Relaxed structures from a DFT study of an adlayer of CH on Si-terminated Mo5Si3(110)

They can include metastable forms and reference structures, such as a clean host or a free molecule. Learned potentials proposed many of the starting structures, and made any amorphous part.

A slab (CHMo30Si24), relaxed in rev-vdW-DF2 with the first 21 atoms held:
56
Lattice="10.0396 0 0 -0.743 10.012 0 0 0 22.5" pbc="T T F"
Si 9.141 0.834 6
Si 7.344 2.503 6
Si 5.547 4.172 6
Si 3.75 5.84 6
Si 1.953 7.509 6
Si 0.156 9.178 6
Mo 6.842 0.161 7.01
Mo 1.4 1.508 7.01
Mo 3.248 3.498 7.01
Mo 7.846 4.845 7.01
Mo -0.346 6.835 7.01
Mo 4.251 8.183 7.01
Si 4.121 0.834 7.129
Si 0.527 4.172 7.129
Si 6.973 7.509 7.129
Mo 8.93 2.409 8.058
Mo 5.758 2.597 8.058
Mo 5.335 5.746 8.058
Mo 2.164 5.935 8.058
Mo 1.741 9.083 8.058
Mo 8.61 9.272 8.058
Mo 4.996 0.022 9.433
Si 0.795 0.83 9.398
Si 7.466 0.834 9.375
Mo 3.23 1.662 9.439
Si 3.88 4.151 9.399
Si 7.216 4.181 9.38
Mo -0.367 5.002 9.427
Mo 7.848 6.696 9.427
Si 0.27 7.513 9.38
Si 3.626 7.511 9.375
Mo 6.085 8.333 9.43
Mo 1.394 3.367 9.501
Mo 8.949 2.434 10.709
Mo 5.755 2.594 10.722
Mo 5.335 5.762 10.715
Mo 2.14 5.914 10.709
Mo 1.744 9.087 10.722
Mo 8.593 9.272 10.715
Mo 6.808 0.157 11.73
Mo 7.842 4.855 11.744
Mo -0.356 6.839 11.744
Mo 4.252 8.217 11.73
Si 4.095 0.858 11.802
Mo 1.334 1.517 11.85
Mo 3.235 3.563 11.85
Si 6.968 7.513 11.834
Si 0.464 4.231 11.944
Si 9.082 0.827 12.746
Si 7.349 2.509 12.736
Si 3.753 5.9 12.746
Si 1.947 7.503 12.736
Si 5.554 4.186 12.77
Si 0.142 9.17 12.77
C 1.608 3.168 13.102
H 1.456 3.311 14.18

A slab (CHMo30Si24), relaxed in rev-vdW-DF2 with the first 21 atoms held:
56
Lattice="10.0396 0 0 -0.743 10.012 0 0 0 22.5" pbc="T T F"
Si 9.141 0.834 6
Si 7.344 2.503 6
Si 5.547 4.172 6
Si 3.75 5.84 6
Si 1.953 7.509 6
Si 0.156 9.178 6
Mo 6.842 0.161 7.01
Mo 1.4 1.508 7.01
Mo 3.248 3.498 7.01
Mo 7.846 4.845 7.01
Mo -0.346 6.835 7.01
Mo 4.251 8.183 7.01
Si 4.121 0.834 7.129
Si 0.527 4.172 7.129
Si 6.973 7.509 7.129
Mo 8.93 2.409 8.058
Mo 5.758 2.597 8.058
Mo 5.335 5.746 8.058
Mo 2.164 5.935 8.058
Mo 1.741 9.083 8.058
Mo 8.61 9.272 8.058
Mo 5.006 0.018 9.412
Si 0.773 0.825 9.387
Si 7.471 0.836 9.384
Mo 3.237 1.65 9.43
Mo 1.4 3.347 9.43
Si 3.864 4.19 9.393
Si 7.211 4.17 9.387
Mo -0.36 4.981 9.43
Mo 7.85 6.688 9.43
Si 0.298 7.5 9.393
Si 3.624 7.508 9.389
Mo 6.093 8.33 9.412
Mo 8.941 2.422 10.746
Mo 5.728 2.576 10.738
Mo 8.59 9.241 10.739
Mo 5.362 5.762 10.764
Mo 2.152 5.921 10.761
Mo 1.756 9.111 10.763
Mo 6.807 0.124 11.735
Mo 1.407 1.521 11.744
Mo 3.209 3.417 11.735
Mo 7.861 4.855 11.743
Mo -0.426 6.789 11.734
Si 4.124 0.809 11.839
Si 0.53 4.172 11.841
Si 6.945 7.513 11.838
Mo 4.282 8.217 11.763
Si 9.127 0.825 12.759
Si 7.333 2.489 12.758
Si 5.531 4.145 12.765
Si 3.731 5.749 12.766
Si 1.862 7.482 12.765
Si 0.131 9.159 12.764
C 3.431 7.298 13.71
H 3.741 7.63 14.703

A slab (C4H4Mo30Si24), relaxed in rev-vdW-DF2 with the first 21 atoms held:
62
Lattice="10.0396 0 0 -0.743 10.012 0 0 0 22.5" pbc="T T F"
Si 9.141 0.834 6
Si 7.344 2.503 6
Si 5.547 4.172 6
Si 3.75 5.84 6
Si 1.953 7.509 6
Si 0.156 9.178 6
Mo 6.842 0.161 7.01
Mo 1.4 1.508 7.01
Mo 3.248 3.498 7.01
Mo 7.846 4.845 7.01
Mo -0.346 6.835 7.01
Mo 4.251 8.183 7.01
Si 4.121 0.834 7.129
Si 0.527 4.172 7.129
Si 6.973 7.509 7.129
Mo 8.93 2.409 8.058
Mo 5.758 2.597 8.058
Mo 5.335 5.746 8.058
Mo 2.164 5.935 8.058
Mo 1.741 9.083 8.058
Mo 8.61 9.272 8.058
Mo 4.993 0.025 9.403
Si 0.768 0.832 9.401
Si 7.463 0.841 9.385
Mo 3.219 1.672 9.436
Si 3.876 4.178 9.402
Si 7.227 4.152 9.402
Mo 9.666 5.008 9.434
Si 0.299 7.504 9.402
Si 3.619 7.513 9.385
Mo 6.073 8.344 9.401
Mo 1.395 3.366 9.502
Mo 7.84 6.703 9.512
Mo 5.351 5.771 10.75
Mo 8.904 2.411 10.766
Mo 5.725 2.603 10.764
Mo 2.159 5.96 10.766
Mo 1.733 9.116 10.764
Mo 8.586 9.255 10.75
Mo 6.783 0.12 11.758
Si 4.134 0.822 11.775
Mo 1.365 1.554 11.829
Mo 3.199 3.53 11.83
Mo 7.808 4.901 11.834
Mo -0.404 6.869 11.834
Mo 4.288 8.245 11.758
Si 0.464 4.23 11.876
Si 6.915 7.562 11.936
Si 9.16 0.84 12.788
Si 7.326 2.572 12.792
Si 5.509 4.176 12.794
Si 3.746 5.821 12.788
Si 1.882 7.522 12.792
Si 0.148 9.215 12.794
C 1.615 3.161 13.117
C 8.063 6.496 13.14
C 7.593 1.02 13.733
C 3.45 7.37 13.733
H 1.386 3.373 14.17
H 7.896 6.652 14.214
H 7.283 0.674 14.721
H 3.772 7.705 14.721

A slab (C4H4Mo30Si24), relaxed in rev-vdW-DF2 with the first 21 atoms held:
62
Lattice="10.0396 0 0 -0.743 10.012 0 0 0 22.5" pbc="T T F"
Si 9.141 0.834 6
Si 7.344 2.503 6
Si 5.547 4.172 6
Si 3.75 5.84 6
Si 1.953 7.509 6
Si 0.156 9.178 6
Mo 6.842 0.161 7.01
Mo 1.4 1.508 7.01
Mo 3.248 3.498 7.01
Mo 7.846 4.845 7.01
Mo -0.346 6.835 7.01
Mo 4.251 8.183 7.01
Si 4.121 0.834 7.129
Si 0.527 4.172 7.129
Si 6.973 7.509 7.129
Mo 8.93 2.409 8.058
Mo 5.758 2.597 8.058
Mo 5.335 5.746 8.058
Mo 2.164 5.935 8.058
Mo 1.741 9.083 8.058
Mo 8.61 9.272 8.058
Mo 5.012 0.007 9.439
Si 0.772 0.831 9.383
Si 7.46 0.85 9.404
Mo 3.234 1.658 9.393
Mo 1.414 3.349 9.394
Si 3.876 4.175 9.383
Si 7.228 4.156 9.404
Mo -0.363 4.998 9.438
Si 0.295 7.502 9.404
Si 3.61 7.515 9.404
Mo 7.856 6.688 9.497
Mo 6.088 8.33 9.497
Mo 8.94 2.419 10.762
Mo 5.748 2.587 10.762
Mo 5.341 5.752 10.765
Mo 2.154 5.923 10.762
Mo 1.751 9.095 10.762
Mo 8.604 9.266 10.765
Si 4.092 0.862 11.767
Mo 1.448 1.56 11.755
Mo 3.2 3.447 11.755
Si 0.555 4.145 11.767
Mo 6.872 0.138 11.855
Mo 7.815 4.868 11.854
Mo -0.371 6.864 11.854
Mo 4.276 8.154 11.855
Si 6.972 7.51 11.956
Si 9.107 0.846 12.792
Si 7.344 2.503 12.807
Si 5.58 4.16 12.793
Si 3.736 5.873 12.793
Si 1.952 7.509 12.807
Si 0.17 9.145 12.793
C 8.162 6.404 13.179
C 5.78 8.616 13.18
C 0.641 0.69 13.728
C 4.007 4.315 13.728
H 7.925 6.624 14.229
H 6.018 8.395 14.229
H 0.953 1.026 14.718
H 3.694 3.979 14.718

A slab (C4H4Mo30Si24), relaxed in rev-vdW-DF2 with the first 21 atoms held:
62
Lattice="10.0396 0 0 -0.743 10.012 0 0 0 22.5" pbc="T T F"
Si 9.141 0.834 6
Si 7.344 2.503 6
Si 5.547 4.172 6
Si 3.75 5.84 6
Si 1.953 7.509 6
Si 0.156 9.178 6
Mo 6.842 0.161 7.01
Mo 1.4 1.508 7.01
Mo 3.248 3.498 7.01
Mo 7.846 4.845 7.01
Mo -0.346 6.835 7.01
Mo 4.251 8.183 7.01
Si 4.121 0.834 7.129
Si 0.527 4.172 7.129
Si 6.973 7.509 7.129
Mo 8.93 2.409 8.058
Mo 5.758 2.597 8.058
Mo 5.335 5.746 8.058
Mo 2.164 5.935 8.058
Mo 1.741 9.083 8.058
Mo 8.61 9.272 8.058
Si 0.773 0.827 9.389
Si 7.455 0.852 9.402
Mo 3.234 1.656 9.403
Mo 1.405 3.346 9.406
Si 7.239 4.145 9.408
Si 3.893 4.164 9.389
Mo -0.366 4.995 9.419
Si 0.292 7.505 9.399
Si 3.607 7.515 9.405
Mo 4.255 10.008 9.43
Mo 7.856 6.69 9.475
Mo 6.079 8.32 9.495
Mo 2.165 5.911 10.739
Mo 8.939 2.402 10.798
Mo 5.756 2.582 10.769
Mo 5.361 5.753 10.763
Mo 1.743 9.085 10.773
Mo 8.587 9.269 10.76
Mo 3.133 3.431 11.714
Mo 6.84 0.074 11.84
Si 4.087 0.85 11.756
Mo 1.42 1.533 11.769
Si 0.478 4.168 11.774
Mo -0.371 6.835 11.826
Mo 7.786 4.864 11.871
Mo 4.26 8.102 11.872
Si 6.966 7.501 11.957
Si 9.084 0.813 12.807
Si 7.289 2.403 12.806
Si 5.388 4.09 12.792
Si 3.706 5.759 12.778
Si 1.935 7.469 12.807
Si 0.16 9.106 12.788
C 8.121 6.457 13.15
C 5.71 8.627 13.21
C 0.62 0.639 13.736
C 6.922 3.909 13.783
H 7.956 6.626 14.223
H 5.954 8.389 14.254
H 0.944 0.97 14.724
H 7.195 4.258 14.78

A slab (C4H4Mo30Si24), relaxed in rev-vdW-DF2 with the first 21 atoms held:
62
Lattice="10.0396 0 0 -0.743 10.012 0 0 0 22.5" pbc="T T F"
Si 9.141 0.834 6
Si 7.344 2.503 6
Si 5.547 4.172 6
Si 3.75 5.84 6
Si 1.953 7.509 6
Si 0.156 9.178 6
Mo 6.842 0.161 7.01
Mo 1.4 1.508 7.01
Mo 3.248 3.498 7.01
Mo 7.846 4.845 7.01
Mo -0.346 6.835 7.01
Mo 4.251 8.183 7.01
Si 4.121 0.834 7.129
Si 0.527 4.172 7.129
Si 6.973 7.509 7.129
Mo 8.93 2.409 8.058
Mo 5.758 2.597 8.058
Mo 5.335 5.746 8.058
Mo 2.164 5.935 8.058
Mo 1.741 9.083 8.058
Mo 8.61 9.272 8.058
Si 0.795 0.821 9.399
Si 7.474 0.819 9.39
Mo 3.212 1.674 9.433
Si 3.862 4.182 9.396
Si 7.226 4.169 9.395
Mo 9.653 5.007 9.433
Si 0.294 7.49 9.396
Si 3.637 7.506 9.396
Mo 6.063 8.356 9.425
Mo 4.993 0.036 9.476
Mo 1.387 3.357 9.492
Mo 7.832 6.699 9.495
Mo 8.905 2.403 10.715
Mo 5.745 2.61 10.713
Mo 5.33 5.752 10.744
Mo 2.146 5.968 10.74
Mo 1.731 9.087 10.747
Mo 8.603 9.282 10.713
Mo 6.782 0.218 11.834
Mo 3.203 3.511 11.816
Mo 7.769 4.867 11.844
Mo -0.462 6.885 11.826
Mo 4.176 8.23 11.847
Si 4.029 0.896 11.864
Mo 1.321 1.549 11.853
Si 0.447 4.263 11.865
Si 6.858 7.587 11.868
Si 9.077 0.821 12.771
Si 7.341 2.539 12.771
Si 5.487 4.14 12.78
Si 3.707 5.785 12.779
Si 1.805 7.471 12.8
Si 0.134 9.217 12.773
C 1.556 3.207 13.086
C 7.987 6.526 13.1
C 4.418 9.897 13.087
C 3.337 7.268 13.783
H 4.986 0.051 14.158
H 1.378 3.395 14.153
H 7.781 6.696 14.165
H 3.631 7.612 14.776

A slab (C6H6Mo30Si24), relaxed in rev-vdW-DF2 with the first 21 atoms held:
66
Lattice="10.0396 0 0 -0.743 10.012 0 0 0 22.5" pbc="T T F"
Si 9.141 0.834 6
Si 7.344 2.503 6
Si 5.547 4.172 6
Si 3.75 5.84 6
Si 1.953 7.509 6
Si 0.156 9.178 6
Mo 6.842 0.161 7.01
Mo 1.4 1.508 7.01
Mo 3.248 3.498 7.01
Mo 7.846 4.845 7.01
Mo -0.346 6.835 7.01
Mo 4.251 8.183 7.01
Si 4.121 0.834 7.129
Si 0.527 4.172 7.129
Si 6.973 7.509 7.129
Mo 8.93 2.409 8.058
Mo 5.758 2.597 8.058
Mo 5.335 5.746 8.058
Mo 2.164 5.935 8.058
Mo 1.741 9.083 8.058
Mo 8.61 9.272 8.058
Si 0.783 0.815 9.408
Si 7.481 0.838 9.395
Mo 3.207 1.673 9.416
Si 3.886 4.176 9.395
Si 7.228 4.152 9.408
Mo 9.653 5.011 9.416
Si 0.292 7.513 9.395
Si 3.634 7.49 9.408
Mo 6.059 8.348 9.416
Mo 4.98 0.022 9.485
Mo 1.386 3.359 9.485
Mo 7.832 6.697 9.485
Mo 8.937 2.409 10.792
Mo 5.73 2.613 10.76
Mo 5.343 5.746 10.792
Mo 2.136 5.95 10.759
Mo 1.749 9.083 10.792
Mo 8.581 9.288 10.76
Mo 6.733 0.137 11.789
Mo 3.139 3.474 11.788
Mo -0.456 6.812 11.789
Si 4.032 0.881 11.876
Mo 1.326 1.525 11.868
Si 0.438 4.218 11.876
Mo 7.771 4.862 11.868
Si 6.883 7.556 11.875
Mo 4.177 8.199 11.868
Si 8.986 0.76 12.822
Si 7.289 2.42 12.791
Si 5.392 4.096 12.822
Si 3.695 5.757 12.79
Si 1.798 7.434 12.822
Si 0.101 9.095 12.791
C 1.566 3.186 13.109
C 8.012 6.523 13.109
C 4.418 9.86 13.109
C 0.488 0.567 13.795
C 6.933 3.904 13.795
C 3.338 7.241 13.795
H 4.983 0.014 14.18
H 1.389 3.352 14.179
H 7.833 6.689 14.179
H 0.783 0.909 14.787
H 7.229 4.245 14.787
H 3.634 7.581 14.787

A slab (C6H6Mo30Si24), relaxed in rev-vdW-DF2 with the first 21 atoms held:
66
Lattice="10.0396 0 0 -0.743 10.012 0 0 0 22.5" pbc="T T F"
Si 9.141 0.834 6
Si 7.344 2.503 6
Si 5.547 4.172 6
Si 3.75 5.84 6
Si 1.953 7.509 6
Si 0.156 9.178 6
Mo 6.842 0.161 7.01
Mo 1.4 1.508 7.01
Mo 3.248 3.498 7.01
Mo 7.846 4.845 7.01
Mo -0.346 6.835 7.01
Mo 4.251 8.183 7.01
Si 4.121 0.834 7.129
Si 0.527 4.172 7.129
Si 6.973 7.509 7.129
Mo 8.93 2.409 8.058
Mo 5.758 2.597 8.058
Mo 5.335 5.746 8.058
Mo 2.164 5.935 8.058
Mo 1.741 9.083 8.058
Mo 8.61 9.272 8.058
Si 0.773 0.822 9.418
Si 7.489 0.827 9.413
Mo 3.209 1.678 9.414
Si 7.243 4.136 9.395
Si 3.873 4.178 9.387
Mo 9.66 5.005 9.421
Si 0.282 7.517 9.398
Si 3.636 7.497 9.393
Mo 6.062 8.362 9.417
Mo 4.985 0.03 9.471
Mo 1.393 3.36 9.48
Mo 7.833 6.698 9.499
Mo 5.728 2.594 10.742
Mo 5.336 5.744 10.745
Mo 8.889 2.384 10.831
Mo 2.145 5.958 10.755
Mo 1.772 9.087 10.761
Mo 8.609 9.31 10.807
Mo 3.214 3.491 11.79
Mo 7.786 4.937 11.81
Mo -0.429 6.832 11.797
Mo 4.196 8.2 11.848
Mo 6.728 0.196 11.863
Si 4.033 0.873 11.861
Mo 1.352 1.571 11.869
Si 0.453 4.207 11.857
Si 6.889 7.612 11.871
Si 7.32 2.648 12.802
Si 5.495 4.167 12.783
Si 3.723 5.757 12.788
Si 1.832 7.433 12.81
Si 0.155 9.104 12.783
Si 9.079 0.827 12.961
C 1.62 3.222 13.099
C 8.024 6.521 13.115
C 4.381 9.848 13.104
C 0.642 0.554 13.808
C 7.5 1.172 13.82
C 3.366 7.235 13.792
H 1.449 3.429 14.164
H 7.826 6.705 14.179
H 4.184 9.998 14.174
H 0.95 0.876 14.804
H 7.14 0.897 14.813
H 3.666 7.578 14.783

A slab (C6H6Mo30Si24), relaxed in rev-vdW-DF2 with the first 21 atoms held:
66
Lattice="10.0396 0 0 -0.743 10.012 0 0 0 22.5" pbc="T T F"
Si 9.141 0.834 6
Si 7.344 2.503 6
Si 5.547 4.172 6
Si 3.75 5.84 6
Si 1.953 7.509 6
Si 0.156 9.178 6
Mo 6.842 0.161 7.01
Mo 1.4 1.508 7.01
Mo 3.248 3.498 7.01
Mo 7.846 4.845 7.01
Mo -0.346 6.835 7.01
Mo 4.251 8.183 7.01
Si 4.121 0.834 7.129
Si 0.527 4.172 7.129
Si 6.973 7.509 7.129
Mo 8.93 2.409 8.058
Mo 5.758 2.597 8.058
Mo 5.335 5.746 8.058
Mo 2.164 5.935 8.058
Mo 1.741 9.083 8.058
Mo 8.61 9.272 8.058
Si 0.755 0.839 9.4
Si 7.496 0.839 9.417
Mo 1.417 3.346 9.424
Si 3.867 4.191 9.4
Si 7.225 4.153 9.405
Mo -0.36 4.996 9.39
Mo 7.854 6.69 9.395
Si 0.298 7.506 9.405
Si 3.623 7.481 9.417
Mo 6.074 8.343 9.406
Mo 5.003 0.015 9.465
Mo 3.24 1.653 9.49
Mo 8.934 2.405 10.848
Mo 5.792 2.579 10.821
Mo 5.369 5.754 10.755
Mo 2.168 5.931 10.848
Mo 1.762 9.051 10.82
Mo 8.604 9.238 10.755
Si 0.497 4.199 11.737
Mo 1.479 1.48 11.824
Mo 3.281 3.421 11.824
Mo 7.918 4.948 11.778
Mo -0.443 6.756 11.778
Si 6.923 7.554 11.751
Mo 6.793 0.188 11.878
Si 4.134 0.823 11.941
Mo 4.221 8.229 11.877
Si 9.239 0.827 12.79
Si 5.515 4.184 12.783
Si 3.765 5.743 12.79
Si 0.14 9.208 12.783
Si 7.436 2.568 12.945
Si 1.895 7.412 12.944
C 2.859 2.006 13.221
C 4.506 9.799 13.174
C 7.064 4.188 13.74
C 0.252 7.663 13.739
C 7.744 0.974 13.803
C 3.507 7.223 13.803
H 4.339 9.954 14.248
H 3.117 1.767 14.261
H 7.324 4.526 14.744
H -0.065 7.378 14.745
H 7.442 0.661 14.804
H 3.797 7.547 14.804

A slab (C6H6Mo30Si24), relaxed in rev-vdW-DF2 with the first 21 atoms held:
66
Lattice="10.0396 0 0 -0.743 10.012 0 0 0 22.5" pbc="T T F"
Si 9.141 0.834 6
Si 7.344 2.503 6
Si 5.547 4.172 6
Si 3.75 5.84 6
Si 1.953 7.509 6
Si 0.156 9.178 6
Mo 6.842 0.161 7.01
Mo 1.4 1.508 7.01
Mo 3.248 3.498 7.01
Mo 7.846 4.845 7.01
Mo -0.346 6.835 7.01
Mo 4.251 8.183 7.01
Si 4.121 0.834 7.129
Si 0.527 4.172 7.129
Si 6.973 7.509 7.129
Mo 8.93 2.409 8.058
Mo 5.758 2.597 8.058
Mo 5.335 5.746 8.058
Mo 2.164 5.935 8.058
Mo 1.741 9.083 8.058
Mo 8.61 9.272 8.058
Si 0.77 0.822 9.403
Si 7.489 0.829 9.401
Mo 3.227 1.665 9.406
Mo 1.401 3.36 9.4
Si 3.885 4.177 9.403
Si 7.211 4.155 9.414
Mo 9.659 5.014 9.402
Si 0.295 7.519 9.414
Si 3.633 7.488 9.401
Mo 6.083 8.335 9.422
Mo 4.995 0.023 9.503
Mo 7.846 6.697 9.469
Mo 8.95 2.438 10.753
Mo 5.741 2.608 10.81
Mo 5.33 5.723 10.828
Mo 2.136 5.912 10.753
Mo 1.73 9.1 10.81
Mo 8.632 9.278 10.828
Si 0.477 4.218 11.749
Mo 6.802 0.144 11.803
Mo 1.47 1.609 11.777
Mo 3.152 3.422 11.777
Mo 4.265 8.225 11.803
Si 4.091 0.863 11.929
Mo 7.798 4.913 11.864
Mo -0.417 6.879 11.865
Si 6.934 7.544 11.871
Si 9.081 0.855 12.785
Si 7.335 2.423 12.777
Si 3.725 5.899 12.785
Si 2.032 7.525 12.777
Si 5.465 4.107 12.927
Si 0.215 9.265 12.927
C 8.05 6.509 13.137
C 4.491 9.813 13.134
C 0.591 0.87 13.739
C 3.825 4.353 13.739
C 7.075 3.903 13.784
C 0.536 7.674 13.784
H 7.855 6.689 14.203
H 4.327 9.966 14.209
H 0.865 1.197 14.744
H 3.518 4.055 14.744
H 7.353 4.226 14.789
H 0.236 7.374 14.789

A slab (C8H8Mo30Si24), relaxed in rev-vdW-DF2 with the first 21 atoms held:
70
Lattice="10.0396 0 0 -0.743 10.012 0 0 0 22.5" pbc="T T F"
Si 9.141 0.834 6
Si 7.344 2.503 6
Si 5.547 4.172 6
Si 3.75 5.84 6
Si 1.953 7.509 6
Si 0.156 9.178 6
Mo 6.842 0.161 7.01
Mo 1.4 1.508 7.01
Mo 3.248 3.498 7.01
Mo 7.846 4.845 7.01
Mo -0.346 6.835 7.01
Mo 4.251 8.183 7.01
Si 4.121 0.834 7.129
Si 0.527 4.172 7.129
Si 6.973 7.509 7.129
Mo 8.93 2.409 8.058
Mo 5.758 2.597 8.058
Mo 5.335 5.746 8.058
Mo 2.164 5.935 8.058
Mo 1.741 9.083 8.058
Mo 8.61 9.272 8.058
Si 0.777 0.811 9.432
Si 7.489 0.832 9.419
Mo 3.206 1.667 9.405
Si 7.241 4.143 9.405
Si 3.886 4.166 9.374
Mo 9.652 5.021 9.411
Si 0.291 7.517 9.421
Si 3.621 7.501 9.401
Mo 6.061 8.362 9.398
Mo 4.982 0.024 9.46
Mo 1.387 3.364 9.472
Mo 7.839 6.712 9.467
Mo 5.373 5.744 10.724
Mo 5.769 2.61 10.795
Mo 2.172 5.949 10.78
Mo 1.721 9.039 10.847
Mo 8.632 9.291 10.833
Mo 8.886 2.374 10.852
Mo 3.174 3.474 11.749
Si 4.042 0.867 11.837
Si 0.433 4.236 11.846
Si 6.899 7.59 11.841
Mo 4.227 8.214 11.841
Mo 6.72 0.168 11.855
Mo 1.365 1.619 11.879
Mo 7.794 4.922 11.856
Mo -0.455 6.846 11.867
Si 3.758 5.745 12.735
Si 5.405 4.103 12.776
Si 9.1 0.793 12.919
Si 7.336 2.549 12.927
Si 1.952 7.434 12.93
Si 0.199 9.2 12.92
C 1.622 3.266 13.104
C 7.973 6.534 13.111
C 4.386 9.844 13.104
C 0.655 0.751 13.795
C 7.526 0.968 13.794
C 6.888 4.093 13.797
C 3.562 7.195 13.778
C 0.381 7.618 13.801
H 1.465 3.482 14.169
H 7.769 6.713 14.175
H 4.178 10.002 14.171
H 7.2 0.699 14.802
H 0.875 1.081 14.813
H 7.119 4.454 14.8
H 0.055 7.358 14.81
H 3.869 7.503 14.778

A slab (C8H8Mo30Si24), relaxed in rev-vdW-DF2 with the first 21 atoms held:
70
Lattice="10.0396 0 0 -0.743 10.012 0 0 0 22.5" pbc="T T F"
Si 9.141 0.834 6
Si 7.344 2.503 6
Si 5.547 4.172 6
Si 3.75 5.84 6
Si 1.953 7.509 6
Si 0.156 9.178 6
Mo 6.842 0.161 7.01
Mo 1.4 1.508 7.01
Mo 3.248 3.498 7.01
Mo 7.846 4.845 7.01
Mo -0.346 6.835 7.01
Mo 4.251 8.183 7.01
Si 4.121 0.834 7.129
Si 0.527 4.172 7.129
Si 6.973 7.509 7.129
Mo 8.93 2.409 8.058
Mo 5.758 2.597 8.058
Mo 5.335 5.746 8.058
Mo 2.164 5.935 8.058
Mo 1.741 9.083 8.058
Mo 8.61 9.272 8.058
Mo 5.016 0.013 9.412
Si 0.772 0.825 9.401
Si 7.457 0.868 9.417
Mo 3.227 1.678 9.406
Si 7.22 4.143 9.43
Si 3.902 4.17 9.42
Mo 9.66 4.994 9.408
Si 0.294 7.503 9.372
Si 3.617 7.504 9.4
Mo 1.399 3.352 9.45
Mo 7.844 6.687 9.475
Mo 6.079 8.333 9.455
Mo 1.756 9.099 10.732
Mo 8.916 2.361 10.847
Mo 5.299 5.743 10.841
Mo 2.172 5.942 10.789
Mo 8.597 9.284 10.778
Mo 5.777 2.624 10.852
Si 4.116 0.851 11.721
Mo 1.385 1.554 11.838
Si 0.464 4.191 11.829
Mo -0.406 6.813 11.77
Mo 6.856 0.078 11.868
Mo 3.124 3.518 11.85
Mo 7.828 4.913 11.886
Si 6.948 7.502 11.945
Mo 4.287 8.184 11.853
Si 0.148 9.078 12.741
Si 1.835 7.481 12.757
Si 9.175 0.818 12.915
Si 7.345 2.502 12.932
Si 5.505 4.132 12.927
Si 3.715 5.877 12.909
C 1.554 3.166 13.111
C 8.174 6.484 13.162
C 5.797 8.565 13.171
C 0.749 0.545 13.757
C 7.606 0.936 13.804
C 7.082 4.061 13.818
C 3.918 4.304 13.784
C 3.326 7.46 13.769
H 1.344 3.33 14.177
H 8.006 6.683 14.228
H 5.97 8.382 14.239
H 7.368 0.596 14.814
H 1.029 0.847 14.767
H 3.588 4.054 14.795
H 7.327 4.397 14.828
H 3.601 7.758 14.781

A slab (C8H8Mo30Si24), relaxed in rev-vdW-DF2 with the first 21 atoms held:
70
Lattice="10.0396 0 0 -0.743 10.012 0 0 0 22.5" pbc="T T F"
Si 9.141 0.834 6
Si 7.344 2.503 6
Si 5.547 4.172 6
Si 3.75 5.84 6
Si 1.953 7.509 6
Si 0.156 9.178 6
Mo 6.842 0.161 7.01
Mo 1.4 1.508 7.01
Mo 3.248 3.498 7.01
Mo 7.846 4.845 7.01
Mo -0.346 6.835 7.01
Mo 4.251 8.183 7.01
Si 4.121 0.834 7.129
Si 0.527 4.172 7.129
Si 6.973 7.509 7.129
Mo 8.93 2.409 8.058
Mo 5.758 2.597 8.058
Mo 5.335 5.746 8.058
Mo 2.164 5.935 8.058
Mo 1.741 9.083 8.058
Mo 8.61 9.272 8.058
Si 0.793 0.809 9.397
Si 7.462 0.846 9.37
Mo 3.224 1.657 9.405
Si 3.901 4.167 9.414
Si 7.182 4.186 9.403
Mo 7.874 6.67 9.412
Si 0.287 7.525 9.416
Si 3.6 7.507 9.43
Mo 4.26 10.005 9.409
Mo 1.424 3.354 9.454
Mo -0.354 4.989 9.464
Mo 6.092 8.319 9.464
Mo 8.956 2.427 10.719
Mo 5.775 2.595 10.81
Mo 2.171 5.939 10.827
Mo 8.624 9.286 10.774
Mo 5.306 5.707 10.851
Mo 1.706 9.05 10.867
Mo 6.819 0.08 11.736
Si 4.082 0.835 11.708
Si 7.029 7.441 11.834
Mo 1.347 1.552 11.852
Mo 3.17 3.485 11.858
Si 0.532 4.167 11.938
Mo 7.893 4.811 11.855
Mo -0.348 6.762 11.87
Mo 4.366 8.156 11.869
Si 9.012 0.782 12.752
Si 7.321 2.365 12.762
Si 5.575 4.123 12.937
Si 3.757 5.817 12.903
Si 1.974 7.547 12.929
Si 0.115 9.183 12.934
C 5.957 8.569 13.109
C 1.65 3.07 13.158
C 9.411 5.197 13.155
C 0.431 0.719 13.797
C 7.146 3.809 13.813
C 3.988 4.248 13.794
C 3.567 7.399 13.785
C 0.395 7.63 13.816
H 1.464 3.247 14.225
H 9.591 5.021 14.223
H 6.201 8.408 14.168
H 0.664 1.085 14.797
H 3.666 3.986 14.804
H 7.499 4.082 14.808
H 0.136 7.286 14.819
H 3.882 7.625 14.805
